Relaxed surfaces of MgZnF4 (Cmmm)

Miller indices refer to the conventional cell with roughly a = 6.6 Å, b = 6.6 Å, c = 3.1 Å. A slab's termination, or an adsorbate's site, needn't be the most stable one. Unless it was free, the lattice is the bulk crystal's, which may come from another functional.

A (010) slab (12 F, 3 Mg and 3 Zn atoms), relaxed in r2SCAN:
18
Lattice="3.0857 0 0 0 6.6109 0 0 0 23.4571" pbc="T T F"
F 1.543 0 7.182
Mg 0 0 8.29
F 0 2.053 8.308
F 0 4.558 8.308
Zn 1.543 3.305 8.499
F 1.543 0 9.709
F 1.543 3.305 10.464
Zn 1.543 0 11.729
F 0 1.345 11.729
Mg 0 3.305 11.729
F 0 5.265 11.729
F 1.543 3.305 12.993
F 1.543 0 13.748
Zn 1.543 3.305 14.958
F 0 2.053 15.149
F 0 4.558 15.149
Mg 0 0 15.167
F 1.543 0 16.275

A (010) slab with CO added as an adsorbate (1 C, 24 F, 6 Mg, 1 O and 6 Zn atoms), relaxed in r2SCAN with the first 22 atoms held:
38
Lattice="6.1714 0 0 0 6.6109 0 0 0 23.4571" pbc="T T F"
F 1.543 0 5.932
F 4.629 0 5.932
Mg 0 0 7.04
Mg 3.086 0 7.04
F 0 2.053 7.058
F 3.086 2.053 7.058
F 0 4.558 7.058
F 3.086 4.558 7.058
Zn 1.543 3.305 7.249
Zn 4.629 3.305 7.249
F 1.543 0 8.459
F 4.629 0 8.459
F 1.543 3.305 9.214
F 4.629 3.305 9.214
Zn 1.543 0 10.479
Zn 4.629 0 10.479
F 0 1.345 10.479
F 3.086 1.345 10.479
Mg 0 3.305 10.479
Mg 3.086 3.305 10.479
F 0 5.265 10.479
F 3.086 5.265 10.479
F 4.629 3.277 11.707
F 1.543 3.299 11.787
F 1.543 0.021 12.501
F 4.629 0.05 12.492
Zn 4.629 3.263 13.647
Zn 1.543 3.347 13.801
F 3.152 4.583 13.79
F 6.106 4.583 13.791
F 3.097 2.033 13.916
F 6.161 2.033 13.916
Mg 3.095 6.608 13.883
Mg 6.162 6.608 13.883
F 1.543 6.5 15.022
F 4.629 6.597 15.033
C 1.546 3.669 16.011
O 1.55 3.888 17.109
